Relaxed structures from a DFT study of an N vacancy near the interface of Al2O3 on GaN(0001)

They can include metastable forms and reference structures, such as a clean host or a free molecule. Learned potentials proposed many of the starting structures, and made any amorphous part.

A periodic cell (Al104Ga150H8N149O158, charge +1), relaxed in HSE06:
569
Lattice="11.037 11.47 0 -11.92 11.47 0 -0.3313 -0.3754 23.6772" pbc="T T T"
N -3.624 5.499 0.043
N 0.788 10.088 0.043
N 0.347 21.561 0.044
N 2.538 4.015 0.072
N -0.525 4.787 0.128
N 8.292 13.926 0.12
N -3.205 13.99 0.121
N 2.053 15.479 0.077
N -1.033 16.28 0.13
N 0.336 1.694 0.197
N 4.798 6.264 0.215
N 6.978 8.509 0.173
N -4.525 8.563 0.153
N -7.582 9.37 0.183
N 3.909 9.358 0.189
N 6.096 11.627 0.237
N -5.384 11.659 0.235
N -0.124 13.169 0.199
N 4.295 17.737 0.164
N 1.697 7.064 0.261
N -1.44 7.84 0.298
N -2.337 10.913 0.282
N 9.155 10.888 0.286
N 1.226 18.534 0.252
N -1.903 19.279 0.305
Ga -8.933 10.637 0.745
Ga 2.542 10.624 0.744
Ga 4.71 12.948 0.674
Ga -6.752 12.975 0.679
Ga -9.762 13.676 0.703
Ga 1.707 13.664 0.704
Ga 6.901 15.211 0.676
Ga 3.852 15.942 0.746
Ga -1.009 3.013 0.776
Ga 1.225 5.245 0.801
Ga -1.908 6.008 0.803
Ga -4.932 6.755 0.769
Ga 3.491 7.576 0.837
Ga 0.34 8.356 0.838
Ga -5.818 9.837 0.826
Ga 5.668 9.815 0.836
Ga -0.52 11.34 0.8
Ga -1.453 14.488 0.789
Ga -4.568 15.262 0.756
Ga -7.611 15.944 0.774
Ga 0.755 16.721 0.803
Ga 3.031 19.046 0.816
Ga -0.108 19.827 0.841
Ga -0.955 22.816 0.806
Ga -2.803 9.096 0.885
Ga 8.686 9.092 0.902
Ga -3.63 12.223 0.857
Ga 7.853 12.201 0.855
Ga -2.407 17.477 0.876
Ga -5.323 18.194 0.869
N 2.11 2.21 2.672
N -0.982 2.978 2.724
N 4.303 4.496 2.73
N 1.224 5.267 2.743
N -4.956 6.793 2.728
N -8.941 10.63 2.707
N 2.537 10.623 2.708
N -0.531 11.378 2.741
N 10.951 11.381 2.743
N -6.736 12.925 2.667
N 4.738 12.914 2.663
N 1.664 13.674 2.673
N -1.424 14.449 2.732
N -4.526 15.212 2.723
N 6.945 15.204 2.673
N 3.855 15.964 2.708
N 0.773 16.737 2.742
N -1.873 6.02 2.752
N 6.528 6.793 2.799
N 3.435 7.566 2.768
N 0.349 8.333 2.771
N -2.763 9.1 2.807
N 8.72 9.097 2.818
N -5.836 9.864 2.761
N 5.647 9.854 2.768
N -3.636 12.176 2.78
N 7.842 12.165 2.779
N -2.315 17.491 2.804
N 2.987 19.038 2.752
N -0.096 19.805 2.77
Ga -8.492 12.413 3.344
Ga 2.985 12.408 3.343
Ga 5.19 14.689 3.33
Ga 0.35 1.705 3.361
Ga 2.54 3.981 3.37
Ga -0.543 4.756 3.387
Ga -3.646 5.504 3.359
Ga 4.748 6.276 3.389
Ga 1.665 7.048 3.399
Ga -1.428 7.808 3.391
Ga -4.529 8.573 3.405
Ga 6.956 8.586 3.435
Ga -7.613 9.361 3.372
Ga 3.864 9.362 3.382
Ga 0.791 10.115 3.404
Ga -2.304 10.889 3.403
Ga 9.177 10.895 3.405
Ga -5.417 11.661 3.372
Ga 6.061 11.661 3.37
Ga -0.09 13.167 3.365
Ga -3.191 13.954 3.399
Ga 8.278 13.961 3.37
Ga -6.294 14.689 3.359
Ga 2.101 15.449 3.36
Ga -0.977 16.219 3.412
Ga -4.083 16.977 3.423
Ga 4.315 17.746 3.356
Ga 1.226 18.517 3.396
Ga -1.862 19.289 3.416
Ga 0.353 21.589 3.403
N 0.344 1.696 5.316
N 2.536 3.986 5.325
N -0.54 4.753 5.338
N -3.636 5.519 5.31
N 4.752 6.292 5.332
N 1.659 7.045 5.344
N -1.422 7.81 5.34
N -4.518 8.589 5.347
N -7.615 9.357 5.322
N 3.862 9.359 5.329
N 0.779 10.107 5.347
N -2.3 10.884 5.349
N 9.181 10.884 5.348
N -5.406 11.654 5.319
N 6.072 11.655 5.317
N -8.498 12.408 5.302
N 2.978 12.407 5.301
N -0.099 13.163 5.32
N -3.183 13.94 5.346
N 8.293 13.944 5.323
N -6.281 14.696 5.311
N 5.196 14.695 5.29
N 2.093 15.454 5.317
N 4.313 17.76 5.308
N 1.218 18.512 5.341
N 0.34 21.577 5.343
N 6.965 8.594 5.367
N -0.98 16.218 5.356
N -4.075 16.987 5.354
N -1.861 19.281 5.356
Ga 4.308 4.501 5.941
Ga 4.739 12.921 5.948
Ga 3.87 15.969 5.925
Ga -0.09 -0.082 5.989
Ga 2.1 2.202 5.974
Ga -0.976 2.967 5.975
Ga 1.217 5.263 5.99
Ga -1.874 6.025 5.965
Ga -4.953 6.796 5.951
Ga 6.523 6.802 5.97
Ga 3.423 7.572 5.962
Ga 0.338 8.323 5.99
Ga -2.739 9.092 5.977
Ga 8.744 9.099 5.988
Ga -5.848 9.871 5.963
Ga 5.628 9.876 5.968
Ga -8.936 10.629 5.972
Ga 2.538 10.632 5.978
Ga -0.534 11.385 5.998
Ga -3.638 12.147 5.975
Ga 7.843 12.157 5.961
Ga -6.738 12.915 5.956
Ga 1.659 13.671 5.975
Ga -1.411 14.43 5.993
Ga -4.519 15.205 5.976
Ga 6.958 15.21 5.951
Ga 0.784 16.731 5.994
Ga -2.307 17.497 5.986
Ga 2.989 19.036 5.951
Ga -0.096 19.794 5.992
N 2.093 2.201 7.933
N -0.966 2.957 7.932
N -4.071 3.741 7.899
N 4.31 4.514 7.879
N -1.876 6.021 7.915
N -4.942 6.813 7.895
N 6.536 6.819 7.907
N -8.054 7.571 7.898
N 3.42 7.578 7.907
N 0.342 8.313 7.943
N -2.72 9.091 7.926
N 8.762 9.094 7.932
N -5.851 9.884 7.91
N 5.628 9.885 7.909
N -8.949 10.625 7.919
N 2.526 10.631 7.924
N -11.997 11.374 7.941
N -3.636 12.136 7.926
N 7.851 12.144 7.91
N -6.748 12.919 7.899
N 4.729 12.922 7.894
N 1.651 13.668 7.934
N -1.402 14.419 7.949
N -4.513 15.209 7.919
N 3.868 15.979 7.869
N -2.315 17.492 7.929
N -0.096 19.783 7.941
N 1.211 5.263 7.958
N -0.522 11.374 7.953
N 0.774 16.729 7.962
Ga -2.745 2.458 8.538
Ga 2.565 3.982 8.537
Ga -6.713 6.296 8.488
Ga 4.763 6.306 8.494
Ga -4.506 8.616 8.518
Ga 6.974 8.622 8.521
Ga -7.618 9.359 8.538
Ga 3.859 9.37 8.541
Ga 6.071 11.677 8.548
Ga -3.185 13.919 8.542
Ga -6.295 14.701 8.512
Ga 5.19 14.703 8.505
Ga 2.128 15.444 8.541
Ga 0.338 1.671 8.613
Ga -0.579 4.75 8.577
Ga -3.639 5.527 8.558
Ga 1.671 7.057 8.578
Ga -1.419 7.787 8.584
Ga -10.692 10.085 8.608
Ga 0.786 10.083 8.617
Ga -2.289 10.877 8.585
Ga 9.192 10.886 8.576
Ga -5.418 11.672 8.571
Ga -8.502 12.397 8.573
Ga 2.978 12.402 8.586
Ga -0.092 13.135 8.635
Ga -1.016 16.217 8.582
Ga -4.083 17.002 8.563
Ga 1.235 18.526 8.572
Ga -1.855 19.262 8.587
N -6.698 6.311 10.412
N 4.779 6.329 10.414
N 6.989 8.674 10.45
N -6.301 14.721 10.44
N 5.188 14.721 10.434
N -2.739 2.463 10.475
N 2.599 3.98 10.496
N -3.665 5.53 10.521
N -1.413 7.752 10.536
N -4.496 8.667 10.45
N -7.629 9.367 10.477
N 3.852 9.387 10.477
N -2.267 10.884 10.534
N 9.218 10.893 10.521
N -5.452 11.725 10.527
N 6.056 11.723 10.489
N -8.529 12.388 10.525
N 2.957 12.398 10.542
N -3.181 13.925 10.474
N 2.157 15.441 10.5
N -4.113 17.008 10.523
N -1.852 19.228 10.538
N 0.33 1.637 10.6
N -0.604 4.746 10.552
N 1.698 7.028 10.562
N -10.682 10.02 10.571
N 0.801 10.016 10.581
N -0.094 13.1 10.634
N -1.046 16.215 10.554
N 1.256 18.499 10.552
Ga 1.221 5.215 11.004
Ga -4.532 15.19 11.031
Ga 0.784 16.686 10.991
Ga 2.107 2.208 11.149
Ga -1.006 2.933 11.141
Ga -4.09 3.718 11.058
Ga 4.372 4.567 11.066
Ga -4.968 6.866 11.065
Ga 6.508 6.881 11.075
Ga -7.989 7.578 11.084
Ga 3.489 7.601 11.079
Ga -2.71 9.104 11.095
Ga 8.775 9.119 11.086
Ga -5.856 9.917 11.069
Ga 5.632 9.935 11.056
Ga -1.445 14.397 11.134
Ga 3.932 16.019 11.069
Ga 0.335 8.232 11.249
Ga -8.944 10.604 11.195
Ga 2.536 10.616 11.214
Ga -3.645 12.145 11.17
Ga 7.843 12.149 11.168
Ga -6.807 12.999 11.179
Ga 4.715 12.98 11.155
Ga 1.682 13.683 11.211
Ga -0.102 19.708 11.243
Ga -1.945 6.021 11.273
Ga -11.989 11.277 11.287
Ga -0.512 11.261 11.306
Ga -2.388 17.496 11.261
H -3.601 12.121 12.711
H 7.891 12.117 12.709
O 1.103 5.004 12.836
O -4.893 7.365 12.833
O 6.586 7.425 12.835
O -4.616 14.816 12.847
O 0.681 16.507 12.821
O -7.594 7.474 12.886
O 3.902 7.556 12.878
O -2.408 8.943 12.921
O -6.164 9.963 12.884
O 5.337 10.054 12.868
O 6.876 14.828 12.881
O 4.308 16.198 12.924
O -7.117 16.292 12.904
O -2.831 20.46 12.917
O 1.825 2.4 12.981
O 4.407 13.317 12.951
O -7.249 13.488 12.955
O -1.067 2.999 13.085
O -2.434 6.126 13.139
O 0.221 7.826 13.149
O -0.248 10.68 13.103
O -8.919 10.818 13.076
O 2.55 10.84 13.1
O 1.408 13.944 13.057
O -1.521 14.47 13.066
O -2.889 17.632 13.118
O -0.681 22.203 13.09
O -0.199 19.336 13.153
Al -3.769 19.172 13.649
Al -3.338 7.656 13.665
Al 5.159 14.731 13.748
Al -6.308 14.806 13.725
Al 0.56 3.54 13.769
Al -6.184 8.351 13.804
Al 5.302 8.451 13.798
Al 0.067 15.072 13.77
Al -2.74 2.91 13.887
Al 4.07 6.12 13.89
Al 0.854 6.364 13.926
Al 4.173 10.986 13.928
Al -3.199 14.352 13.859
Al 3.59 17.509 13.917
Al 0.417 17.858 13.916
Al -7.334 10.843 13.959
Al -0.911 9.171 14.072
Al -1.336 20.696 14.059
Al 1.133 11.07 14.323
Al -10.339 11.153 14.294
Al -8.955 13.816 14.359
Al 2.362 13.857 14.568
O 2.462 6.203 14.723
O -3.238 12.792 14.745
O -4.522 8.606 14.849
O 6.991 8.654 14.844
O 8.229 12.817 14.773
O -0.72 16.703 14.781
O 1.991 17.661 14.767
O -0.258 5.265 14.864
Al -2.114 5.74 14.918
Al -2.567 17.221 14.882
O -7.235 9.382 14.987
O 4.278 9.487 14.963
O -6.367 11.922 14.966
O 3.666 15.026 15.013
O -7.774 15.06 14.95
O -6.389 6.83 15.057
O 5.085 6.912 15.068
O -1.858 7.624 15.11
O 5.116 11.962 15.051
O -2.951 15.505 15.122
O -2.25 19.115 15.082
O 0.455 0.787 15.208
O -2.509 4.037 15.177
O 0.695 9.547 15.237
O -2.041 10.228 15.204
O 9.476 10.284 15.227
O -8.828 12.188 15.168
O 0.004 12.212 15.189
O 2.627 12.206 15.23
O -5.239 14.42 15.175
O 6.209 14.457 15.241
O 0.289 21.11 15.22
O 1.459 3.114 15.284
Al -1.756 11.943 15.357
Al 9.74 12.016 15.385
O 0.869 14.612 15.374
Al -4.881 12.624 15.558
Al 6.603 12.662 15.614
O -4.386 17.428 15.649
O -3.933 5.956 15.698
Al -3.525 9.633 15.92
Al 7.995 9.661 15.929
Al -4.988 7.317 16.128
Al 6.526 7.354 16.107
Al -4.457 15.685 16.215
Al -4.013 4.236 16.289
Al 2.495 6.539 16.455
O -4.224 11.088 16.535
Al -7.404 12.303 16.465
Al 4.08 12.32 16.521
Al 1.98 17.942 16.518
Al 0.696 2.061 16.61
Al 4.121 9.204 16.647
O 7.276 11.098 16.567
Al 0.178 13.399 16.646
Al -0.57 16.47 16.569
Al -0.091 5.199 16.657
Al -7.421 9.141 16.676
Al -7.648 15.419 16.659
Al 3.916 15.415 16.739
O -1.102 1.579 16.808
O 0.781 6.718 16.801
O 2.681 8.233 16.836
O -1.584 12.862 16.841
O -8.917 8.206 16.86
Al 0.949 8.897 16.872
O -2.158 17.282 16.876
O 0.319 17.882 16.922
Al 0.554 20.616 16.877
O -1.708 5.854 16.99
Al -1.909 7.627 17.03
Al -2.269 19.079 16.983
O -3.545 8.293 17.092
O -3.911 19.759 17.061
O -5.77 12.898 17.168
O 5.734 12.918 17.238
O -6.046 15.969 17.24
O -8.103 13.827 17.262
O 3.378 13.828 17.308
O 3.186 5.21 17.383
O -6.174 8.032 17.356
O 5.38 8.101 17.355
O -7.508 10.752 17.447
O 5.484 15.984 17.387
O 2.801 16.67 17.425
O -1.123 20.368 17.419
O 0.186 3.687 17.49
O -0.758 8.9 17.452
O 4.014 10.769 17.493
O -0.497 14.986 17.509
O -3.409 15.269 17.699
O -2.959 3.843 17.773
Al -1.964 2.452 18.031
Al -2.346 13.914 17.997
Al -4.775 11.831 18.051
Al 6.706 11.808 18.086
O 1.069 12.847 18.132
O -10.388 12.923 18.15
O 1.528 9.786 18.46
O -9.927 9.883 18.475
Al -2.813 16.822 18.548
Al -2.416 5.37 18.715
O 8.07 12.627 18.749
O -3.432 12.656 18.737
Al -8.651 13.787 18.936
O -2.223 18.644 18.932
O -1.811 7.218 19.039
Al 2.834 13.777 18.987
Al -6.088 16.105 19.006
Al -6.421 7.676 19.076
Al 5.085 7.696 19.054
Al -1.213 9.316 19.13
Al -1.617 20.817 19.079
O -5.579 10.801 19.235
Al 1.09 11.401 19.186
Al -10.374 11.477 19.213
Al 5.44 16.106 19.213
Al -7.394 10.656 19.349
O 5.933 10.763 19.278
O -0.64 11.027 19.326
O -1.064 22.531 19.283
Al 0.332 3.501 19.358
O 2.169 3.692 19.404
Al 2.937 5.336 19.381
O -6.842 6.012 19.44
O 4.66 6.015 19.351
O -7.748 8.818 19.417
O -2.804 10.134 19.392
O 8.711 10.104 19.393
Al 4.106 10.647 19.382
Al -0.158 14.934 19.389
O 1.663 15.141 19.363
O -1.244 16.416 19.433
Al 2.476 16.782 19.377
O -0.915 2.237 19.468
O -0.77 4.971 19.458
O 1.656 6.635 19.457
O 3.756 8.807 19.459
O -1.388 13.671 19.511
O -4.433 16.711 19.471
O 1.22 18.113 19.465
O -8.522 12.086 19.604
O 2.947 12.052 19.609
Al 1.485 19.919 19.641
O -3.949 5.196 19.718
Al 1.936 8.441 19.662
Al -2.078 11.975 19.685
Al 9.437 11.999 19.696
O 4.343 14.747 19.688
O -7.097 14.783 19.654
Al -0.653 18.131 19.778
Al -0.224 6.676 19.85
O -4.999 8.109 19.947
Al -4.381 9.699 19.874
Al 7.14 9.651 19.882
O 6.514 8.058 19.964
O 0.096 8.498 20.107
O -0.351 19.975 20.055
O -10.342 11.201 21.14
O 1.139 11.162 21.133
Al -4.308 16.625 21.224
O 0.549 3.644 21.309
O 3.116 5.144 21.316
O -7.51 10.621 21.318
O 3.979 10.619 21.339
O -5.198 13.576 21.316
O 0.053 15.111 21.324
O 2.588 16.6 21.305
O -2.63 12.125 21.424
O 8.881 12.1 21.418
O 6.282 13.567 21.352
O 2.033 8.634 21.48
O -9.458 8.657 21.461
O 2.933 13.749 21.548
Al -6.671 14.444 21.531
O 5.354 16.242 21.537
O -1.161 17.793 21.53
O -2.518 3.854 21.593
O -0.714 6.317 21.579
O -4.258 9.769 21.644
O -8.475 13.769 21.562
Al 4.783 14.414 21.561
O -3.036 15.404 21.58
O -6.014 16.286 21.603
Al -3.884 5.131 21.658
O -3.476 6.925 21.735
O -6.666 7.645 21.744
O 7.27 9.703 21.655
Al -8.745 11.937 21.677
Al 2.708 11.917 21.674
Al 2.257 3.655 21.848
O 4.836 7.632 21.762
O -1.469 9.269 21.758
Al 0.467 9.583 21.772
O -3.919 18.281 21.773
O -1.889 20.706 21.771
Al 0.033 21.067 21.775
Al -0.871 4.515 21.922
Al 6.626 8.034 21.917
Al -4.862 8.075 21.893
Al -3.609 13.622 21.912
Al 7.892 13.61 21.916
Al 1.767 15.113 21.861
Al -1.346 16.018 21.922
Al 4.526 5.896 22.039
Al -7.83 9.006 22.004
Al 3.658 8.997 22.007
Al 4.024 17.365 21.976
Al -2.732 10.487 22.138
Al 8.776 10.468 22.145
Al -1.87 7.532 22.151
Al -2.301 18.975 22.16
H -0.018 1.299 22.856
H 1.364 6.724 22.921
H -5.679 11.245 22.893
H 5.793 11.225 22.895
H -0.48 12.775 22.857
H 0.896 18.187 22.911
N -8.82 11.998 23.654
N 2.64 11.98 23.654
N 4.802 14.333 23.652
N -6.628 14.381 23.667
